Relaxed structures: I-4 Cu2ZnSnSe4(100) on F-43m BeSe(100)

2 cells of Cu2ZnSnSe4(100) on 10 of BeSe(100), with [010] along [02-1]; the film is strained by +1.7% and +1.5% in the plane and −2.1% along its normal. The learned potential PET-MAD placed the film on the substrate, for up to three pairs of terminations. DFT then relaxed up to 6 Å on each side of the interface, with the rest of the substrate held and the rest of the film rigid, and the same atoms of each slab alone.

The interface (70 Be, 32 Cu, 134 Se, 16 Sn and 16 Zn atoms), relaxed in r2SCAN+rVV10:
268
Lattice="-3.6455 10.9365 0 -10.9365 -3.6455 0 0 0 56" pbc="T T F"
Se -5.472 -0.001 7.463
Se -9.117 3.645 7.463
Se -1.826 3.645 7.463
Se -12.763 7.29 7.463
Se -5.472 7.29 7.463
Be -11.416 -0.001 9.013
Be -6.823 -0.001 9.011
Be -4.125 -0.001 9.013
Be -10.468 3.644 9.011
Be -7.77 3.645 9.013
Be -3.177 3.644 9.011
Be -14.114 7.29 9.011
Be -11.416 7.29 9.013
Be -6.823 7.29 9.011
Be -4.125 7.29 9.013
Se -10.936 -1.824 10.168
Se -7.295 -1.823 10.169
Se -10.94 1.822 10.169
Se -7.291 1.821 10.168
Se -3.649 1.822 10.169
Se -10.936 5.466 10.168
Se -7.295 5.468 10.169
Se -3.645 5.466 10.168
Se -7.291 9.112 10.168
Se -3.649 9.113 10.169
Be -9.116 -1.798 11.469
Be -12.761 1.847 11.469
Be -9.115 1.795 11.464
Be -5.47 1.847 11.469
Be -1.824 1.795 11.464
Be -12.761 5.441 11.464
Be -5.47 5.441 11.464
Be -9.116 5.493 11.469
Be -9.115 9.086 11.464
Be -5.47 9.138 11.469
Se -5.468 -0.004 12.736
Se -9.113 3.642 12.736
Se -1.822 3.642 12.736
Se -12.758 7.287 12.736
Se -5.468 7.287 12.736
Se -9.113 0 12.759
Se -1.822 0 12.759
Se -12.758 3.645 12.759
Se -5.468 3.645 12.759
Se -9.113 7.291 12.759
Be -10.937 0 14.027
Be -7.291 0 14.027
Be -3.646 0 14.027
Be 0 0 14.027
Be -10.937 3.646 14.027
Be -7.291 3.646 14.027
Be -3.646 3.646 14.027
Be -10.937 7.291 14.027
Be -7.291 7.291 14.027
Be -3.646 7.291 14.027
Se -10.937 -1.823 15.315
Se -7.291 -1.823 15.315
Se -10.937 1.823 15.315
Se -7.291 1.823 15.315
Se -3.646 1.823 15.315
Se -10.937 5.468 15.315
Se -7.291 5.468 15.315
Se -3.646 5.468 15.315
Se -7.291 9.114 15.315
Se -3.646 9.114 15.315
Be -9.114 -1.823 16.604
Be -5.468 -1.823 16.604
Be -9.114 1.823 16.604
Be -5.468 1.823 16.604
Be -1.823 1.823 16.604
Be -12.759 5.468 16.604
Be -9.114 5.468 16.604
Be -5.468 5.468 16.604
Be -1.823 5.468 16.604
Be -5.468 9.114 16.604
Se -9.114 0 17.893
Se -5.468 0 17.893
Se -1.823 0 17.893
Se -12.759 3.646 17.893
Se -9.114 3.645 17.893
Se -5.468 3.646 17.893
Se -1.823 3.646 17.893
Se -12.759 7.291 17.893
Se -9.114 7.291 17.893
Se -5.468 7.291 17.893
Be -10.937 0 19.182
Be -7.291 0 19.182
Be -3.646 0 19.182
Be 0 0 19.182
Be -10.937 3.646 19.182
Be -7.291 3.646 19.182
Be -3.646 3.646 19.182
Be -10.937 7.291 19.182
Be -7.291 7.291 19.182
Be -3.646 7.291 19.182
Se -7.282 -1.823 20.449
Se -3.643 1.826 20.449
Se -10.932 5.47 20.43
Se -10.936 -1.828 20.48
Se -10.933 1.819 20.464
Se -7.285 1.828 20.472
Se -7.273 5.464 20.456
Se -3.639 5.47 20.474
Se -7.307 9.117 20.478
Se -3.67 9.12 20.469
Be -9.078 -1.837 21.724
Be -9.121 1.844 21.748
Be -5.441 1.863 21.745
Be -9.106 5.445 21.702
Be -12.755 5.456 21.692
Be -5.495 -1.825 21.758
Be -12.747 1.826 21.764
Be -1.847 1.813 21.761
Be -5.462 5.489 21.779
Be -5.496 9.114 21.794
Se -9.096 -0.035 23.03
Se -5.47 0.033 23.04
Se -1.812 3.625 23.044
Se -12.717 3.687 22.99
Se -9.095 3.671 23.023
Se -9.123 7.25 23.006
Se -12.754 7.273 23.017
Se -1.893 0.025 23.069
Se -5.429 3.657 23.066
Se -5.5 7.295 23.059
Be -7.281 0.507 24.111
Be -10.928 6.83 24.095
Be -10.937 -0.078 24.333
Be -10.918 3.66 24.334
Be -3.604 7.364 24.271
Be -3.676 10.909 24.283
Be -7.265 3.665 24.358
Be -3.603 3.756 24.384
Be -7.349 7.296 24.419
Be -3.711 -0.08 24.451
Se -10.798 1.765 25.46
Se -3.922 9.168 25.528
Se -10.601 -1.92 25.607
Se -7.169 5.443 25.647
Se -3.237 5.605 25.564
Se -7.78 9.072 25.607
Se -7.463 1.901 25.7
Se -3.792 1.903 25.724
Se -10.873 5.437 25.742
Zn -12.963 5.377 26.915
Cu -5.624 2.573 27.146
Sn -1.685 1.471 27.212
Cu -8.962 5.132 27.196
Sn -4.98 6.58 27.256
Cu -6.902 8.537 27.707
Zn -11.016 1.474 27.762
Cu -7.447 -0.927 28.455
Se -12.119 8.032 28.59
Se -4.854 4.338 28.721
Se -2.373 -0.534 28.846
Se -6.217 0.922 28.815
Se -9.845 3.329 28.754
Se -8.107 6.75 28.779
Se -2.752 7.927 28.856
Se -11.819 -0.426 28.963
Cu -9.873 -1.585 30.061
Cu -2.913 3.956 30.101
Cu -4.28 9.251 30.136
Zn -4.333 0.156 30.227
Sn -8.121 2.04 30.212
Cu -11.756 3.81 30.186
Zn -6.375 5.607 30.163
Sn -10.119 7.551 30.176
Se -10.803 -3.423 31.459
Se -12.682 1.966 31.474
Se -3.681 2.131 31.533
Se -5.504 7.558 31.476
Se -9.107 0.1 31.635
Se -10.929 5.568 31.635
Se -5.403 -1.54 31.682
Se -7.226 3.929 31.682
Cu -7.264 -0.701 32.972
Zn -10.909 1.121 32.964
Sn -1.787 1.121 32.969
Cu -5.434 2.949 32.961
Cu -9.087 4.767 32.972
Zn -12.732 6.589 32.964
Sn -3.61 6.59 32.969
Cu -7.257 8.417 32.961
Se -8.252 -2.458 34.304
Se -6.276 1.097 34.251
Se -10.075 3.01 34.304
Se -8.098 6.566 34.251
Se -2.727 -0.812 34.414
Se -4.55 4.656 34.414
Se -11.783 -0.628 34.461
Se -13.605 4.84 34.461
Cu -9.991 -1.608 35.74
Zn -4.529 0.209 35.742
Sn -8.166 2.033 35.748
Cu -11.814 3.86 35.74
Zn -6.352 5.677 35.742
Sn -9.989 7.501 35.748
Cu -2.707 3.855 35.751
Cu -4.53 9.324 35.751
Se -10.832 -3.459 37.03
Se -12.655 2.009 37.03
Se -3.696 2.099 37.083
Se -5.518 7.567 37.083
Se -5.403 -1.54 37.24
Se -9.107 0.1 37.192
Se -7.226 3.929 37.24
Se -10.929 5.568 37.192
Cu -7.264 -0.701 38.53
Zn -10.909 1.121 38.521
Sn -1.787 1.121 38.527
Cu -5.434 2.949 38.519
Cu -9.087 4.767 38.53
Zn -12.732 6.589 38.521
Sn -3.61 6.59 38.527
Cu -7.257 8.417 38.519
Se -6.276 1.097 39.809
Se -8.098 6.566 39.809
Se -8.252 -2.458 39.862
Se -10.075 3.01 39.862
Se -2.727 -0.812 39.971
Se -11.783 -0.628 40.019
Se -4.55 4.656 39.971
Se -13.605 4.84 40.019
Cu -9.991 -1.608 41.297
Zn -4.529 0.209 41.3
Sn -8.166 2.033 41.305
Cu -11.814 3.86 41.297
Cu -2.707 3.855 41.308
Zn -6.352 5.677 41.3
Sn -9.989 7.501 41.305
Cu -4.53 9.324 41.308
Se -10.832 -3.459 42.587
Se -12.655 2.009 42.587
Se -3.696 2.099 42.64
Se -5.518 7.567 42.64
Se -9.107 0.1 42.75
Se -10.929 5.568 42.75
Se -5.403 -1.54 42.797
Se -7.226 3.929 42.797
Cu -7.251 -0.684 44.118
Zn -10.908 1.127 44.095
Sn -1.782 1.138 44.069
Cu -5.373 3.028 44.101
Cu -9.074 4.784 44.118
Zn -12.73 6.595 44.095
Sn -3.605 6.606 44.069
Cu -7.196 8.497 44.101
Se -8.173 -2.5 45.414
Se -6.384 1.197 45.361
Se -9.995 2.968 45.414
Se -8.206 6.665 45.361
Se -11.618 -0.727 45.621
Se -2.882 -0.647 45.589
Se -13.441 4.741 45.621
Se -4.704 4.822 45.589
Cu -2.701 3.862 45.913
Cu -4.524 9.33 45.913
Zn -5.155 -0.277 46.696
Zn -6.978 5.191 46.696
Cu -9.464 -1.129 46.765
Cu -11.287 4.339 46.765
Sn -8.248 1.957 47.111
Sn -10.071 7.425 47.111
Se -5.289 -1.717 48.47
Se -7.111 3.751 48.47
Se -9.266 0.247 48.553
Se -11.089 5.715 48.553

The strained slab of I-4 Cu2ZnSnSe4(100) alone (32 Cu, 64 Se, 16 Sn and 16 Zn atoms), relaxed in r2SCAN+rVV10:
128
Lattice="-3.6455 10.9365 0 -10.9365 -3.6455 0 0 0 35.84" pbc="T T F"
Se -3.751 1.873 6.521
Se -5.574 7.341 6.521
Se -10.832 -3.273 6.595
Se -12.654 2.196 6.596
Sn -1.877 1.146 7.94
Sn -3.7 6.614 7.94
Cu -4.659 2.917 8.318
Cu -6.481 8.386 8.317
Zn -11.66 1.148 8.377
Zn -13.483 6.617 8.376
Cu -7.255 -0.67 9.137
Cu -9.077 4.799 9.137
Se -6.182 1.289 9.404
Se -8.004 6.758 9.404
Se -8.238 -2.663 9.46
Se -10.061 2.806 9.461
Se -11.778 -0.782 9.691
Se -2.644 -0.692 9.663
Se -13.601 4.686 9.691
Se -4.467 4.776 9.663
Cu -9.855 -1.633 10.935
Zn -4.516 0.22 10.945
Cu -11.678 3.835 10.935
Cu -2.647 3.848 10.95
Zn -6.339 5.689 10.945
Cu -4.47 9.317 10.95
Sn -8.117 2.016 10.993
Sn -9.939 7.485 10.992
Se -10.805 -3.452 12.253
Se -12.628 2.016 12.253
Se -3.679 2.112 12.307
Se -5.501 7.581 12.307
Se -9.089 0.104 12.414
Se -10.912 5.573 12.414
Se -5.386 -1.535 12.462
Se -7.209 3.933 12.462
Zn -10.892 1.125 13.743
Sn -1.77 1.126 13.749
Cu -5.417 2.954 13.741
Zn -12.714 6.594 13.743
Sn -3.593 6.594 13.749
Cu -7.24 8.422 13.741
Cu -7.247 -0.697 13.752
Cu -9.069 4.772 13.752
Se -6.258 1.102 15.031
Se -8.081 6.57 15.031
Se -8.235 -2.453 15.084
Se -10.058 3.015 15.084
Se -2.71 -0.807 15.193
Se -11.765 -0.624 15.241
Se -4.532 4.661 15.193
Se -13.588 4.845 15.241
Cu -9.974 -1.603 16.52
Zn -4.512 0.214 16.522
Sn -8.149 2.038 16.527
Cu -11.797 3.865 16.52
Cu -2.69 3.86 16.53
Zn -6.335 5.682 16.522
Sn -9.972 7.506 16.527
Cu -4.513 9.329 16.53
Se -10.815 -3.455 17.809
Se -12.638 2.013 17.809
Se -3.678 2.104 17.863
Se -5.501 7.572 17.863
Se -5.386 -1.535 18.019
Se -9.089 0.104 17.972
Se -7.209 3.933 18.019
Se -10.912 5.573 17.972
Cu -7.247 -0.697 19.309
Zn -10.892 1.125 19.3
Sn -1.77 1.126 19.306
Cu -5.417 2.954 19.298
Cu -9.069 4.772 19.309
Zn -12.714 6.594 19.3
Sn -3.593 6.594 19.306
Cu -7.24 8.422 19.298
Se -8.235 -2.453 20.641
Se -6.258 1.102 20.588
Se -10.058 3.015 20.641
Se -8.081 6.57 20.588
Se -2.71 -0.807 20.75
Se -11.765 -0.624 20.798
Se -4.532 4.661 20.75
Se -13.588 4.845 20.798
Cu -9.974 -1.603 22.077
Zn -4.512 0.214 22.079
Sn -8.149 2.038 22.085
Cu -11.797 3.865 22.077
Cu -2.69 3.86 22.088
Zn -6.335 5.682 22.079
Sn -9.972 7.506 22.085
Cu -4.513 9.329 22.088
Se -10.815 -3.455 23.367
Se -12.638 2.013 23.367
Se -3.678 2.104 23.42
Se -5.501 7.572 23.42
Se -9.089 0.104 23.529
Se -10.912 5.573 23.529
Se -5.386 -1.535 23.577
Se -7.209 3.933 23.577
Sn -1.765 1.143 24.848
Sn -3.588 6.611 24.848
Cu -7.234 -0.679 24.898
Zn -10.891 1.131 24.874
Cu -5.356 3.033 24.881
Cu -9.057 4.789 24.898
Zn -12.713 6.6 24.874
Cu -7.179 8.501 24.881
Se -6.367 1.201 26.14
Se -8.189 6.67 26.14
Se -8.156 -2.495 26.194
Se -9.978 2.973 26.194
Se -11.601 -0.722 26.401
Se -2.865 -0.642 26.369
Se -13.424 4.746 26.401
Se -4.687 4.826 26.369
Cu -2.684 3.867 26.692
Cu -4.507 9.335 26.692
Cu -9.447 -1.124 27.544
Zn -5.138 -0.272 27.475
Cu -11.27 4.344 27.544
Zn -6.96 5.196 27.475
Sn -8.231 1.962 27.891
Sn -10.054 7.43 27.891
Se -5.272 -1.712 29.25
Se -7.094 3.756 29.25
Se -9.249 0.252 29.332
Se -11.072 5.72 29.332

The interface (70 Be, 32 Cu, 134 Se, 16 Sn and 16 Zn atoms), relaxed in r2SCAN+rVV10:
268
Lattice="-3.6455 10.9365 0 -10.9365 -3.6455 0 0 0 56" pbc="T T F"
Se -5.472 -0.001 7.531
Se -9.117 3.645 7.531
Se -1.826 3.645 7.531
Se -12.763 7.29 7.531
Se -5.472 7.29 7.531
Be -11.416 -0.001 9.082
Be -6.823 -0.001 9.079
Be -4.125 -0.001 9.082
Be -10.468 3.644 9.079
Be -7.77 3.645 9.082
Be -3.177 3.644 9.079
Be -14.114 7.29 9.079
Be -11.416 7.29 9.082
Be -6.823 7.29 9.079
Be -4.125 7.29 9.082
Se -10.936 -1.824 10.236
Se -7.295 -1.823 10.238
Se -10.94 1.822 10.238
Se -7.291 1.821 10.236
Se -3.649 1.822 10.238
Se -10.936 5.466 10.236
Se -7.295 5.468 10.238
Se -3.645 5.466 10.236
Se -7.291 9.112 10.236
Se -3.649 9.113 10.238
Be -9.116 -1.798 11.537
Be -12.761 1.847 11.537
Be -9.115 1.795 11.533
Be -5.47 1.847 11.537
Be -1.824 1.795 11.533
Be -12.761 5.441 11.533
Be -5.47 5.441 11.533
Be -9.116 5.493 11.537
Be -9.115 9.086 11.533
Be -5.47 9.138 11.537
Se -9.113 0 12.827
Se -5.468 -0.004 12.805
Se -1.822 0 12.827
Se -12.758 3.645 12.827
Se -9.113 3.642 12.805
Se -5.468 3.645 12.827
Se -1.822 3.642 12.805
Se -12.758 7.287 12.805
Se -9.113 7.291 12.827
Se -5.468 7.287 12.805
Be -10.937 0 14.095
Be -7.291 0 14.095
Be -3.646 0 14.095
Be 0 0 14.095
Be -10.937 3.646 14.095
Be -7.291 3.646 14.095
Be -3.646 3.646 14.095
Be -10.937 7.291 14.095
Be -7.291 7.291 14.095
Be -3.646 7.291 14.095
Se -10.937 -1.823 15.384
Se -7.291 -1.823 15.384
Se -10.937 1.823 15.384
Se -7.291 1.823 15.384
Se -3.646 1.823 15.384
Se -10.937 5.468 15.384
Se -7.291 5.468 15.384
Se -3.646 5.468 15.384
Se -7.291 9.114 15.384
Se -3.646 9.114 15.384
Be -9.114 -1.823 16.673
Be -5.468 -1.823 16.673
Be -9.114 1.823 16.673
Be -5.468 1.823 16.673
Be -1.823 1.823 16.673
Be -12.759 5.468 16.673
Be -9.114 5.468 16.673
Be -5.468 5.468 16.673
Be -1.823 5.468 16.673
Be -5.468 9.114 16.673
Se -9.114 0 17.962
Se -5.468 0 17.962
Se -1.823 0 17.962
Se -12.759 3.646 17.962
Se -9.114 3.645 17.962
Se -5.468 3.646 17.962
Se -1.823 3.646 17.962
Se -12.759 7.291 17.962
Se -9.114 7.291 17.962
Se -5.468 7.291 17.962
Be -10.937 0 19.25
Be -7.291 0 19.25
Be -3.646 0 19.25
Be 0 0 19.25
Be -10.937 3.646 19.25
Be -7.291 3.646 19.25
Be -3.646 3.646 19.25
Be -10.937 7.291 19.25
Be -7.291 7.291 19.25
Be -3.646 7.291 19.25
Se -7.324 -1.833 20.523
Se -10.938 1.813 20.542
Se -7.314 1.814 20.527
Se -3.611 1.831 20.518
Se -10.941 5.465 20.542
Se -7.285 5.466 20.514
Se -3.628 5.475 20.536
Se -7.273 9.101 20.521
Se -3.637 9.113 20.549
Se -10.949 -1.816 20.562
Be -5.446 1.833 21.718
Be -9.131 9.047 21.733
Be -12.748 1.852 21.848
Be -9.095 5.406 21.803
Be -5.463 5.494 21.789
Be -5.452 9.085 21.835
Be -9.124 -1.82 21.851
Be -9.141 1.806 21.858
Be -1.832 1.858 21.87
Be -12.76 5.46 21.86
Se -5.464 -0.032 22.949
Se -5.49 3.637 23.012
Se -1.846 0 23.135
Se -12.682 3.645 23.149
Se -9.076 3.611 23.123
Se -9.086 7.25 23.053
Se -5.456 7.27 23.134
Se -9.153 -0.032 23.195
Se -1.802 3.697 23.208
Se -12.831 7.328 23.169
Be -3.702 -0.451 24.143
Be -7.24 0.39 24.115
Be -10.926 6.874 24.108
Be -3.724 3.728 24.204
Be -7.246 3.504 24.445
Be -3.601 7.356 24.364
Be -10.805 3.663 24.549
Be -7.281 7.236 24.474
Be -0.125 0.037 24.583
Be -10.937 0.041 24.691
Se -7.275 5.362 25.622
Se -7.752 9.062 25.625
Se -6.781 1.689 25.655
Se -11.125 5.554 25.716
Se -3.523 9.091 25.705
Se -11.295 -1.808 25.854
Se -10.528 1.873 25.885
Se -3.372 6.096 26.205
Se -3.947 3.732 26.332
Cu -8.512 1.449 27.299
Cu -2.17 2.428 27.387
Zn -12.145 2.48 27.549
Zn -6.012 4.735 27.573
Sn -5.234 8.832 27.682
Sn -9.354 5.639 27.761
Cu -10.338 -2.309 27.931
Cu -4.041 -1.28 27.96
Se -8.915 -0.587 28.723
Se -3.5 0.862 28.757
Se -7.362 3.026 28.848
Se -9.236 8.171 28.917
Se -11.287 4.235 29.04
Se -1.939 4.308 29.003
Se -5.415 6.522 29.091
Se -3.518 10.323 29.099
Cu -7.371 7.415 30.25
Zn -7.282 -1.693 30.274
Sn -5.459 1.905 30.264
Cu -9.219 3.755 30.25
Cu -3.598 5.527 30.33
Sn -10.821 0.056 30.358
Zn -1.793 0.101 30.39
Cu -12.728 5.584 30.36
Se -8.165 5.508 31.593
Se -2.664 7.346 31.619
Se -11.949 7.435 31.653
Se -6.492 9.209 31.664
Se -6.407 0.026 31.822
Se -0.939 1.849 31.822
Se -9.941 2.005 31.774
Se -4.473 3.828 31.774
Cu -10.017 -2.642 33.101
Cu -4.549 -0.82 33.101
Cu -8.195 1.012 33.111
Zn -11.839 2.834 33.103
Cu -2.726 2.834 33.111
Zn -6.371 4.657 33.103
Sn -10.012 6.473 33.108
Sn -4.544 8.296 33.108
Se -9.041 -0.858 34.39
Se -3.572 0.965 34.39
Se -7.383 2.856 34.444
Se -1.914 4.679 34.444
Se -10.964 4.583 34.6
Se -5.496 6.406 34.6
Se -9.03 8.385 34.553
Se -3.561 10.208 34.553
Zn -7.282 -1.722 35.881
Sn -10.923 0.093 35.887
Zn -1.814 0.1 35.881
Sn -5.455 1.916 35.887
Cu -9.106 3.737 35.879
Cu -12.752 5.569 35.89
Cu -3.638 5.56 35.879
Cu -7.283 7.391 35.89
Se -8.129 5.522 37.169
Se -2.661 7.344 37.169
Se -11.939 7.413 37.222
Se -6.471 9.236 37.222
Se -9.941 2.005 37.331
Se -4.473 3.828 37.331
Se -6.407 0.026 37.379
Se -0.939 1.849 37.379
Cu -10.017 -2.642 38.658
Cu -4.549 -0.82 38.658
Cu -8.195 1.012 38.669
Zn -11.839 2.834 38.66
Cu -2.726 2.834 38.669
Zn -6.371 4.657 38.66
Sn -10.012 6.473 38.666
Sn -4.544 8.296 38.666
Se -9.041 -0.858 39.948
Se -3.572 0.965 39.948
Se -7.383 2.856 40.001
Se -1.914 4.679 40.001
Se -9.03 8.385 40.11
Se -3.561 10.208 40.11
Se -10.964 4.583 40.158
Se -5.496 6.406 40.158
Zn -7.282 -1.722 41.439
Sn -10.923 0.093 41.444
Zn -1.814 0.1 41.439
Sn -5.455 1.916 41.444
Cu -9.106 3.737 41.437
Cu -12.752 5.569 41.447
Cu -3.638 5.56 41.437
Cu -7.283 7.391 41.447
Se -8.129 5.522 42.726
Se -2.661 7.344 42.726
Se -11.939 7.413 42.78
Se -6.471 9.236 42.78
Se -6.407 0.026 42.936
Se -0.939 1.849 42.936
Se -9.941 2.005 42.889
Se -4.473 3.828 42.889
Cu -8.164 1.056 44.213
Cu -2.696 2.879 44.213
Sn -10.018 6.469 44.182
Sn -4.55 8.291 44.182
Cu -10.015 -2.646 44.277
Cu -4.547 -0.823 44.277
Zn -11.885 2.755 44.251
Zn -6.417 4.577 44.251
Se -9.036 -0.773 45.464
Se -3.568 1.05 45.464
Se -7.133 2.711 45.648
Se -1.664 4.534 45.648
Se -9.133 8.334 45.659
Se -3.664 10.157 45.659
Se -11.116 4.673 45.752
Se -5.648 6.496 45.752
Cu -9.119 3.66 46.12
Cu -3.651 5.483 46.12
Cu -12.519 6.335 46.769
Cu -7.051 8.158 46.769
Zn -7.363 -1.67 46.989
Zn -1.895 0.152 46.989
Sn -10.461 0.404 47.357
Sn -4.992 2.227 47.357
Se -11.115 -2.093 48.372
Se -5.647 -0.27 48.372
Se -12.518 7.88 48.49
Se -7.05 9.703 48.49

The strained slab of I-4 Cu2ZnSnSe4(100) alone (32 Cu, 64 Se, 16 Sn and 16 Zn atoms), relaxed in r2SCAN+rVV10:
128
Lattice="-3.6455 10.9365 0 -10.9365 -3.6455 0 0 0 35.84" pbc="T T F"
Se -9.75 2.684 6.738
Se -4.282 4.506 6.738
Se -8.533 4.825 6.797
Se -3.065 6.647 6.798
Sn -10.557 6.409 7.86
Sn -5.089 8.232 7.86
Zn -11.832 2.897 8.192
Zn -6.364 4.72 8.192
Cu -8.816 1.454 8.428
Cu -3.348 3.276 8.428
Cu -9.96 -2.714 9.062
Cu -4.492 -0.891 9.062
Se -8.944 -0.716 9.411
Se -3.476 1.107 9.411
Se -7.274 2.846 9.541
Se -1.806 4.668 9.541
Se -9.118 8.081 9.548
Se -3.65 9.904 9.549
Se -11.021 4.595 9.73
Se -5.553 6.418 9.73
Zn -7.168 -1.777 10.922
Zn -1.7 0.046 10.922
Cu -9.1 3.703 10.901
Cu -3.631 5.526 10.901
Sn -10.891 0.053 11.008
Sn -5.423 1.876 11.008
Cu -12.785 5.556 11.013
Cu -7.317 7.379 11.013
Se -8.132 5.47 12.256
Se -2.664 7.293 12.256
Se -11.927 7.412 12.289
Se -6.459 9.234 12.289
Se -9.922 1.969 12.41
Se -4.454 3.791 12.41
Se -6.388 -0.01 12.458
Se -0.92 1.812 12.458
Cu -9.998 -2.679 13.737
Cu -4.53 -0.856 13.737
Cu -8.175 0.975 13.748
Zn -11.82 2.798 13.739
Cu -2.707 2.798 13.748
Zn -6.352 4.621 13.739
Sn -9.993 6.436 13.745
Sn -4.525 8.259 13.745
Se -9.022 -0.895 15.027
Se -3.553 0.928 15.027
Se -7.363 2.82 15.08
Se -1.895 4.643 15.08
Se -10.945 4.546 15.237
Se -5.477 6.369 15.237
Se -9.01 8.348 15.189
Se -3.542 10.171 15.189
Zn -7.263 -1.759 16.518
Sn -10.904 0.057 16.523
Zn -1.795 0.064 16.518
Sn -5.436 1.879 16.523
Cu -9.086 3.701 16.516
Cu -12.732 5.532 16.526
Cu -3.618 5.523 16.516
Cu -7.264 7.355 16.526
Se -8.11 5.485 17.805
Se -2.642 7.308 17.805
Se -11.92 7.377 17.859
Se -6.452 9.2 17.859
Se -6.388 -0.01 18.015
Se -0.92 1.812 18.015
Se -9.922 1.969 17.968
Se -4.454 3.791 17.968
Cu -9.998 -2.679 19.294
Cu -4.53 -0.856 19.294
Cu -8.175 0.975 19.305
Zn -11.82 2.798 19.296
Cu -2.707 2.798 19.305
Zn -6.352 4.621 19.296
Sn -9.993 6.436 19.302
Sn -4.525 8.259 19.302
Se -9.022 -0.895 20.584
Se -3.553 0.928 20.584
Se -7.363 2.82 20.637
Se -1.895 4.643 20.637
Se -9.01 8.348 20.747
Se -3.542 10.171 20.747
Se -10.945 4.546 20.794
Se -5.477 6.369 20.794
Zn -7.263 -1.759 22.075
Sn -10.904 0.057 22.081
Zn -1.795 0.064 22.075
Sn -5.436 1.879 22.081
Cu -9.086 3.701 22.073
Cu -12.732 5.532 22.084
Cu -3.618 5.523 22.073
Cu -7.264 7.355 22.084
Se -8.11 5.485 23.363
Se -2.642 7.308 23.363
Se -11.92 7.377 23.416
Se -6.452 9.2 23.416
Se -9.922 1.969 23.525
Se -4.454 3.791 23.525
Se -6.388 -0.01 23.573
Se -0.92 1.812 23.573
Cu -8.145 1.02 24.849
Cu -2.677 2.843 24.849
Sn -9.999 6.432 24.819
Sn -4.531 8.255 24.819
Cu -9.996 -2.682 24.913
Cu -4.528 -0.859 24.913
Zn -11.866 2.718 24.887
Zn -6.398 4.541 24.887
Se -9.017 -0.809 26.101
Se -3.548 1.013 26.101
Se -7.114 2.675 26.285
Se -1.645 4.498 26.285
Se -9.114 8.297 26.295
Se -3.645 10.12 26.295
Se -11.097 4.636 26.389
Se -5.629 6.459 26.389
Cu -9.1 3.623 26.756
Cu -3.632 5.446 26.756
Cu -12.5 6.298 27.405
Cu -7.032 8.121 27.405
Zn -7.344 -1.707 27.626
Zn -1.876 0.116 27.626
Sn -10.441 0.368 27.994
Sn -4.973 2.191 27.994
Se -11.096 -2.13 29.008
Se -5.627 -0.307 29.008
Se -12.499 7.844 29.126
Se -7.031 9.667 29.126
